Relaxed structures: Pm-3m BaNbO3(111) on R-3c AlF3(0001)

3 cells of BaNbO3(111) on 4 of AlF3(0001), with [1-21] along [1-210]; the film is strained by −4.2% and −4.2% in the plane and +4.0% along its normal. The learned potential PET-MAD placed the film on the substrate, for up to three pairs of terminations. DFT then relaxed up to 6 Å on each side of the interface, with the rest of the substrate held and the rest of the film rigid, and the same atoms of each slab alone.

The interface (36 Al, 15 Ba, 108 F, 15 Nb and 45 O atoms), relaxed in r2SCAN+rVV10:
219
Lattice="-9.5902 0 0 4.7951 -8.3054 0 0 0 46.08" pbc="T T F"
F -2.363 -6.903 7.138
F -4.76 -2.751 7.138
F 2.723 -6.011 7.346
F 0.325 -1.858 7.346
F 1.335 -8.228 7.735
F -1.063 -4.075 7.735
Al 2.224 -7.052 8.522
Al -0.174 -2.899 8.522
Al -2.379 -6.89 8.748
Al -4.777 -2.737 8.748
F -4.333 -4.217 9.539
F -6.731 -0.065 9.539
F -3.902 -6.656 9.55
F 0.884 -6.622 9.634
F -6.3 -2.504 9.55
F -1.514 -2.469 9.634
F 2.954 -8.279 9.663
F 3.282 -5.855 9.722
F -1.46 -5.789 9.696
F 0.557 -4.127 9.663
F 0.885 -1.702 9.722
F -3.857 -1.637 9.696
Al -4.873 -5.567 10.676
Al 0.04 -5.494 10.701
Al -7.271 -1.414 10.676
Al -2.357 -1.341 10.701
F -0.502 -6.91 11.718
F -3.378 -5.261 11.688
F -5.736 -4.387 11.723
F -0.949 -4.408 11.74
F -2.899 -2.757 11.718
F -5.776 -1.108 11.688
F -3.347 -0.256 11.74
F -8.133 -0.234 11.723
F -5.273 -6.929 11.755
F 1.463 -5.271 11.754
F -7.67 -2.777 11.755
F -0.934 -1.119 11.754
Al -0.01 -8.302 12.765
Al -7.184 -4.154 12.788
Al -2.408 -4.149 12.765
Al -9.582 -0.001 12.788
F -1.441 -8.033 13.819
F 3.354 -8.033 13.819
F -3.839 -7.194 13.819
F 0.956 -7.194 13.819
F -1.913 -5.537 13.819
F 2.882 -5.537 13.819
F -3.839 -3.88 13.819
F 0.956 -3.88 13.819
F -6.236 -3.041 13.819
F -1.441 -3.041 13.819
F -4.311 -1.384 13.819
F 0.484 -1.384 13.819
Al -2.398 -6.921 14.859
Al 2.398 -6.921 14.859
Al -4.795 -2.768 14.859
Al 0 -2.768 14.859
F -0.957 -6.649 15.899
F 3.839 -6.649 15.899
F -3.354 -5.809 15.899
F 1.441 -5.809 15.899
F -5.28 -4.153 15.899
F -0.485 -4.153 15.899
F -3.354 -2.496 15.899
F 1.441 -2.496 15.899
F -5.752 -1.657 15.899
F -0.957 -1.657 15.899
F -7.677 0 15.899
F -2.882 0 15.899
Al -4.795 -5.537 16.939
Al 0 -5.537 16.939
Al -7.193 -1.384 16.939
Al -2.398 -1.384 16.939
F -4.311 -6.921 17.979
F 0.484 -6.921 17.979
F -6.236 -5.264 17.979
F -1.441 -5.264 17.979
F -3.839 -4.425 17.979
F 0.957 -4.425 17.979
F -6.708 -2.768 17.979
F -1.913 -2.768 17.979
F -8.634 -1.112 17.979
F -3.839 -1.112 17.979
F -6.236 -0.273 17.979
F -1.441 -0.273 17.979
Al -2.398 -4.153 19.019
Al 2.398 -4.153 19.019
Al -4.795 0 19.019
Al 0 0 19.019
F -3.354 -8.033 20.059
F 1.441 -8.033 20.059
F -0.957 -7.194 20.059
F 3.839 -7.194 20.059
F -2.882 -5.537 20.059
F 1.913 -5.537 20.059
F -5.752 -3.88 20.059
F -0.957 -3.88 20.059
F -3.354 -3.041 20.059
F 1.441 -3.041 20.059
F -5.28 -1.384 20.059
F -0.485 -1.384 20.059
Al -2.394 -6.916 21.107
Al 2.407 -6.928 21.096
Al -4.796 -2.757 21.115
Al -0.008 -2.771 21.091
F -1.898 -8.294 22.144
F 0.96 -6.686 22.138
F 3.35 -5.802 22.134
F -4.293 -4.163 22.11
F 0.508 -4.162 22.119
F -6.27 -2.478 22.112
F 0.915 -1.609 22.08
F 2.906 -8.296 22.16
F -3.836 -6.648 22.155
F -1.414 -5.822 22.179
F -1.419 -2.499 22.183
F -3.811 -1.662 22.171
Al -4.802 -5.53 23.178
Al 0.074 -5.546 23.177
Al -7.291 -1.361 23.151
Al -2.342 -1.358 23.238
F -7.79 -2.776 24.133
F 1.526 -5.286 24.194
F -3.348 -5.216 24.209
F -0.848 -4.404 24.234
F -5.676 -4.3 24.164
F -2.9 -2.791 24.224
F -5.809 -1.222 24.181
F -8.172 -0.248 24.205
F -3.392 -0.239 24.236
F -0.416 -6.897 24.302
F -5.349 -6.83 24.288
F -0.953 -1.073 24.33
Al -2.279 -4.184 25.178
Al -7.123 -4.067 25.193
Al -4.916 -0.121 25.156
Al -4.804 -8.103 25.529
F -1.31 -8.006 26.338
F -4.268 -1.284 26.291
F -2.301 -5.417 26.392
F -1.896 -3.008 26.4
F -1.683 -0.056 26.458
F 0.25 -4.711 26.701
Nb -2.887 -7.156 27.715
Nb 1.956 -4.346 27.827
Nb -2.708 -1.532 27.807
O -3.654 -5.785 28.818
O -6.001 -4.32 28.828
O -3.569 -2.93 28.82
O 1.238 -2.898 28.802
O -1.243 -7.084 28.892
Ba -1.204 -4.387 28.895
Ba -5.967 -1.56 28.868
O -1.193 -1.591 28.929
O -8.354 -0.186 28.889
O -3.567 -0.199 28.888
Ba 3.612 -7.118 28.98
O 1.254 -5.715 28.98
Nb -4.383 -4.343 30.046
Nb 0.376 -7.149 30.091
Nb 0.435 -1.574 30.106
O 1.993 -7.141 31.343
O -5.189 -5.742 31.316
O -0.4 -5.74 31.338
O -2.775 -4.35 31.323
O -5.183 -2.959 31.301
O -0.381 -2.984 31.34
O -7.558 -1.594 31.334
O -5.201 -0.215 31.332
O -0.387 -0.194 31.346
Ba -2.79 -7.116 31.375
Ba 2.014 -4.36 31.399
Ba -2.783 -1.592 31.39
Nb 3.611 -7.124 32.541
Nb -1.194 -4.355 32.537
Nb -5.98 -1.591 32.541
O -4.384 -7.126 33.764
Ba 0.411 -7.126 33.764
O -1.987 -5.742 33.764
O 2.809 -5.742 33.764
Ba -4.384 -4.358 33.764
O 0.411 -4.358 33.764
O -6.782 -2.974 33.764
O -1.987 -2.974 33.764
O -4.384 -1.589 33.764
Ba 0.411 -1.589 33.764
O -6.782 -0.205 33.764
O -1.987 -0.205 33.764
Nb -2.785 -7.127 35.063
Nb 2.01 -4.359 35.063
Nb -2.785 -1.59 35.063
O -1.179 -7.127 36.107
O 1.205 -5.751 36.104
O -3.589 -5.736 36.104
O -5.974 -4.359 36.107
O -3.59 -2.982 36.104
O 1.206 -2.967 36.104
O -1.179 -1.59 36.107
O -8.385 -0.214 36.104
O -3.589 -0.199 36.104
Ba 3.609 -7.128 36.391
Ba -1.186 -4.36 36.391
Ba -5.981 -1.591 36.391
Nb 0.413 -7.128 37.646
Nb -4.382 -4.36 37.646
Nb 0.413 -1.591 37.646
O 2.017 -7.138 38.521
O -5.195 -5.745 38.519
O -0.383 -5.735 38.519
O -2.778 -4.37 38.521
O -5.178 -2.966 38.519
O -0.4 -2.976 38.519
O -7.573 -1.601 38.521
O -5.195 -0.208 38.519
O -0.383 -0.198 38.519
Ba -2.781 -7.129 39.018
Ba 2.014 -4.361 39.018
Ba -2.781 -1.593 39.018

The strained slab of Pm-3m BaNbO3(111) alone (15 Ba, 15 Nb and 45 O atoms), relaxed in r2SCAN+rVV10:
75
Lattice="-9.5902 0 0 4.7951 -8.3054 0 0 0 25.6" pbc="T T F"
Nb -2.74 -7.013 7.165
Nb 2.055 -4.245 7.166
Nb -2.74 -1.476 7.165
O -1.13 -7.015 8.116
O -3.551 -5.617 8.112
O 1.247 -5.637 8.127
O -5.924 -4.247 8.115
O -3.548 -2.869 8.127
O 1.243 -2.848 8.111
O -1.129 -1.478 8.115
O -8.343 -0.1 8.128
O -3.552 -0.079 8.111
Ba 3.651 -7.014 8.389
Ba -1.144 -4.245 8.389
Ba -5.939 -1.477 8.389
Nb 0.456 -7.013 9.415
Nb -4.339 -4.244 9.415
Nb 0.456 -1.476 9.415
O 2.061 -7.017 10.656
O -5.144 -5.639 10.656
O -0.349 -5.626 10.657
O -2.735 -4.249 10.657
O -5.144 -2.858 10.657
O -0.348 -2.871 10.656
O -7.53 -1.48 10.657
O -5.144 -0.102 10.656
O -0.349 -0.089 10.658
Ba -2.742 -7.017 10.772
Ba 2.053 -4.248 10.772
Ba -2.742 -1.48 10.772
Nb 3.651 -7.016 11.888
Nb -1.144 -4.247 11.888
Nb -5.939 -1.479 11.888
O -4.341 -7.017 13.111
Ba 0.454 -7.017 13.111
O -1.943 -5.632 13.111
O 2.852 -5.632 13.111
Ba -4.341 -4.248 13.111
O 0.454 -4.248 13.111
O -6.738 -2.864 13.111
O -1.943 -2.864 13.111
O -4.341 -1.48 13.111
Ba 0.454 -1.48 13.111
O -6.738 -0.096 13.111
O -1.943 -0.096 13.111
Nb -2.742 -7.018 14.409
Nb 2.054 -4.249 14.409
Nb -2.742 -1.481 14.409
O -1.136 -7.018 15.453
O -3.546 -5.626 15.451
O 1.249 -5.641 15.45
O -5.931 -4.249 15.453
O -3.546 -2.873 15.45
O 1.25 -2.857 15.451
O -1.136 -1.481 15.453
O -8.342 -0.104 15.45
O -3.546 -0.089 15.451
Ba 3.652 -7.019 15.737
Ba -1.143 -4.25 15.737
Ba -5.938 -1.482 15.737
Nb 0.456 -7.019 16.992
Nb -4.339 -4.25 16.992
Nb 0.456 -1.482 16.992
O 2.06 -7.029 17.867
O -5.151 -5.635 17.865
O -0.34 -5.625 17.866
O -2.735 -4.26 17.867
O -5.135 -2.857 17.866
O -0.356 -2.867 17.865
O -7.53 -1.492 17.867
O -5.151 -0.098 17.865
O -0.34 -0.088 17.866
Ba -2.738 -7.02 18.364
Ba 2.057 -4.251 18.364
Ba -2.738 -1.483 18.364

The interface (36 Al, 15 Ba, 108 F, 15 Nb and 45 O atoms), relaxed in r2SCAN+rVV10:
219
Lattice="-9.5902 0 0 4.7951 -8.3054 0 0 0 48" pbc="T T F"
F -2.363 -6.903 7.374
F -4.76 -2.751 7.374
F 2.723 -6.011 7.583
F 0.325 -1.858 7.583
F 1.335 -8.228 7.971
F -1.063 -4.075 7.971
Al 2.224 -7.052 8.759
Al -0.174 -2.899 8.759
Al -2.379 -6.89 8.984
Al -4.777 -2.737 8.984
F -3.902 -6.656 9.787
F -4.333 -4.217 9.775
F -6.3 -2.504 9.787
F -6.731 -0.065 9.775
F 2.954 -8.279 9.899
F 0.884 -6.622 9.87
F -1.46 -5.789 9.933
F 0.557 -4.127 9.899
F -1.514 -2.469 9.87
F -3.857 -1.637 9.933
F 3.282 -5.855 9.959
F 0.885 -1.702 9.959
Al -4.873 -5.567 10.912
Al 0.04 -5.494 10.938
Al -7.271 -1.414 10.912
Al -2.357 -1.341 10.938
F -3.378 -5.261 11.924
F -5.776 -1.108 11.924
F -5.273 -6.929 11.991
F -0.502 -6.91 11.954
F 1.463 -5.271 11.991
F -5.736 -4.387 11.959
F -0.949 -4.408 11.976
F -7.67 -2.777 11.991
F -2.899 -2.757 11.954
F -0.934 -1.119 11.991
F -3.347 -0.256 11.976
F -8.133 -0.234 11.959
Al -0.01 -8.302 13.001
Al -7.184 -4.154 13.025
Al -2.408 -4.149 13.001
Al -9.582 -0.001 13.025
F -1.441 -8.033 14.055
F 3.354 -8.033 14.055
F -3.839 -7.194 14.055
F 0.956 -7.194 14.055
F -1.913 -5.537 14.055
F 2.882 -5.537 14.055
F -3.839 -3.88 14.055
F 0.956 -3.88 14.055
F -6.236 -3.041 14.055
F -1.441 -3.041 14.055
F -4.311 -1.384 14.055
F 0.484 -1.384 14.055
Al -2.398 -6.921 15.095
Al 2.398 -6.921 15.095
Al -4.795 -2.768 15.095
Al 0 -2.768 15.095
F -0.957 -6.649 16.135
F 3.839 -6.649 16.135
F -3.354 -5.809 16.135
F 1.441 -5.809 16.135
F -5.28 -4.153 16.135
F -0.485 -4.153 16.135
F -3.354 -2.496 16.135
F 1.441 -2.496 16.135
F -5.752 -1.657 16.135
F -0.957 -1.657 16.135
F -7.677 0 16.135
F -2.882 0 16.135
Al -4.795 -5.537 17.175
Al 0 -5.537 17.175
Al -7.193 -1.384 17.175
Al -2.398 -1.384 17.175
F -4.311 -6.921 18.215
F 0.484 -6.921 18.215
F -6.236 -5.264 18.215
F -1.441 -5.264 18.215
F -3.839 -4.425 18.215
F 0.957 -4.425 18.215
F -6.708 -2.768 18.215
F -1.913 -2.768 18.215
F -8.634 -1.112 18.215
F -3.839 -1.112 18.215
F -6.236 -0.273 18.215
F -1.441 -0.273 18.215
Al -2.398 -4.153 19.255
Al 2.398 -4.153 19.255
Al -4.795 0 19.255
Al 0 0 19.255
F -3.354 -8.033 20.295
F 1.441 -8.033 20.295
F -0.957 -7.194 20.295
F 3.839 -7.194 20.295
F -2.882 -5.537 20.295
F 1.913 -5.537 20.295
F -5.752 -3.88 20.295
F -0.957 -3.88 20.295
F -3.354 -3.041 20.295
F 1.441 -3.041 20.295
F -5.28 -1.384 20.295
F -0.485 -1.384 20.295
Al -2.404 -6.923 21.311
Al 2.387 -6.919 21.343
Al 0.004 -2.769 21.342
Al -4.785 -2.773 21.356
F -1.873 -8.298 22.319
F -1.474 -5.789 22.334
F -1.455 -2.521 22.344
F 2.841 -8.303 22.367
F -3.855 -6.7 22.353
F 0.936 -6.634 22.399
F 3.334 -5.799 22.409
F -4.314 -4.187 22.393
F 0.505 -4.161 22.395
F -6.232 -2.507 22.411
F -8.593 -1.668 22.368
F -3.822 -1.69 22.431
Al -4.765 -5.608 23.418
Al -0.084 -5.543 23.408
Al -7.166 -1.307 23.405
Al -2.334 -1.393 23.451
F -0.847 -1.098 24.33
F -0.582 -6.936 24.429
F -0.994 -4.406 24.415
F -5.71 -1.058 24.404
F -8.09 -0.218 24.44
F -5.34 -6.891 24.496
F -3.325 -5.344 24.457
F 1.385 -5.298 24.516
F -5.688 -4.421 24.502
F -7.67 -2.695 24.539
F -3.279 -0.288 24.549
F -2.767 -2.731 24.581
Al -7.186 -4.157 25.265
Al 0.074 -8.255 25.504
Al -2.484 -4.217 25.541
Al -4.729 -8.281 25.609
F -3.832 -3.853 26.526
F -3.753 -7.171 26.557
F 0.656 -7.038 26.556
F -5.041 -1.09 26.719
F -1.43 -4.7 26.776
F 2.393 -4.161 26.902
Ba 0.106 -5.623 28.811
Ba -4.758 -2.78 28.812
Ba -4.609 -8.249 28.972
O 2.198 -6.762 29.941
O -2.018 -6.717 29.909
O -2.661 -3.945 29.935
O 0.136 -3.223 29.926
O -7.377 -1.286 29.901
O -1.931 -1.18 29.939
O -4.647 -0.37 29.907
O -4.684 -5.867 29.96
O -6.759 -3.999 29.961
Nb -7.886 -2.822 30.748
Nb -3.068 -0.017 30.742
Nb -3.093 -5.502 30.752
Ba -1.481 -2.778 31.949
Ba -6.284 -0.015 31.908
Ba -6.283 -5.558 31.99
O 3.283 -8.273 32.404
O 0.875 -6.985 32.391
O -3.829 -6.942 32.391
O -1.512 -5.499 32.382
O -3.911 -4.216 32.411
O 0.968 -4.17 32.409
O -6.308 -2.734 32.401
O -8.709 -1.442 32.371
O -3.831 -1.403 32.387
Nb 0.105 -5.56 33.347
Nb -4.686 -2.777 33.349
Nb -9.471 -0.019 33.345
Ba -3.086 -5.553 34.606
Ba -7.882 -2.786 34.605
Ba -3.084 -0.017 34.605
O -7.899 -0.032 34.749
O -5.46 -6.949 34.753
O -0.688 -6.912 34.752
O 1.69 -5.569 34.752
O -0.67 -4.184 34.754
O -5.482 -4.143 34.757
O -3.105 -2.793 34.755
O -5.46 -1.412 34.755
O -0.682 -1.379 34.752
Nb -6.284 -5.555 35.902
Nb -1.488 -2.787 35.902
Nb -6.284 -0.018 35.902
Ba 0.108 -5.556 37.029
Ba -4.687 -2.787 37.029
Ba -9.482 -0.019 37.029
O -2.285 -6.942 37.138
O 2.507 -6.934 37.144
O -4.689 -5.554 37.145
O -7.08 -4.174 37.138
O -2.288 -4.165 37.144
O 0.106 -2.786 37.145
O -7.083 -1.397 37.144
O -2.285 -1.405 37.138
O -4.689 -0.017 37.145
Nb -3.085 -5.561 38.379
Nb -7.881 -2.792 38.379
Nb -3.085 -0.024 38.379
Ba -6.281 -5.569 39.413
Ba -1.485 -2.801 39.413
Ba -6.28 -0.032 39.413
O 0.95 -7.019 39.818
O -3.857 -6.915 39.753
O -1.537 -5.576 39.769
O -3.845 -4.251 39.818
O 0.938 -4.147 39.753
O -6.332 -2.807 39.769
O -8.64 -1.482 39.818
O -3.857 -1.379 39.753
O -1.537 -0.039 39.769
Nb 0.116 -5.572 40.566
Nb -4.679 -2.803 40.566
Nb -9.475 -0.035 40.566

The strained slab of Pm-3m BaNbO3(111) alone (15 Ba, 15 Nb and 45 O atoms), relaxed in r2SCAN+rVV10:
75
Lattice="-9.5902 0 0 4.7951 -8.3054 0 0 0 25.6" pbc="T T F"
Ba 0.086 -5.655 7.347
Ba -4.709 -2.887 7.347
Ba -9.504 -0.118 7.347
O -2.198 -6.981 7.752
O 2.376 -6.97 7.752
O -4.716 -5.784 7.753
O -6.993 -4.213 7.752
O -2.42 -4.201 7.752
O 0.079 -3.016 7.753
O -7.215 -1.433 7.752
O -2.198 -1.444 7.752
O -4.716 -0.247 7.753
Nb -3.111 -5.655 8.623
Nb -7.906 -2.886 8.623
Nb -3.111 -0.118 8.623
Ba -6.308 -5.654 9.884
Ba -1.512 -2.886 9.884
Ba -6.308 -0.117 9.884
O 0.864 -7.056 10.148
O -1.517 -5.628 10.148
O -3.931 -4.287 10.148
O -6.312 -2.86 10.149
O 0.864 -1.519 10.148
O -1.517 -0.092 10.149
O -3.882 -7.043 10.153
O 0.913 -4.274 10.153
O -3.882 -1.506 10.153
Nb 0.086 -5.653 11.227
Nb -4.709 -2.885 11.227
Nb -9.504 -0.116 11.227
Ba -3.11 -5.653 12.424
Ba -7.905 -2.884 12.424
Ba -3.11 -0.116 12.424
O -5.495 -7.047 12.522
O -0.708 -7.018 12.526
O 1.671 -5.66 12.521
O -0.7 -4.278 12.522
O -5.503 -4.249 12.526
O -3.124 -2.891 12.521
O -5.495 -1.51 12.522
O -0.708 -1.481 12.526
O -7.92 -0.123 12.521
Nb -6.308 -5.653 13.728
Nb -1.512 -2.884 13.728
Nb -6.308 -0.116 13.728
Ba 0.084 -5.653 14.854
Ba -4.711 -2.885 14.854
Ba -9.506 -0.116 14.854
O -2.309 -7.04 14.964
O 2.484 -7.031 14.97
O -4.713 -5.652 14.971
O -7.104 -4.271 14.964
O -2.312 -4.262 14.97
O 0.082 -2.883 14.971
O -7.107 -1.494 14.97
O -2.309 -1.503 14.964
O -4.713 -0.115 14.971
Nb -3.109 -5.658 16.205
Nb -7.904 -2.889 16.205
Nb -3.109 -0.121 16.205
Ba -6.304 -5.667 17.239
Ba -1.509 -2.898 17.239
Ba -6.304 -0.13 17.239
O 0.926 -7.117 17.644
O -3.881 -7.013 17.578
O -1.561 -5.673 17.595
O -3.869 -4.348 17.644
O 0.914 -4.244 17.578
O -6.356 -2.905 17.595
O -8.664 -1.58 17.644
O -3.881 -1.476 17.578
O -1.561 -0.136 17.595
Nb 0.092 -5.669 18.392
Nb -4.703 -2.901 18.392
Nb -9.498 -0.132 18.392
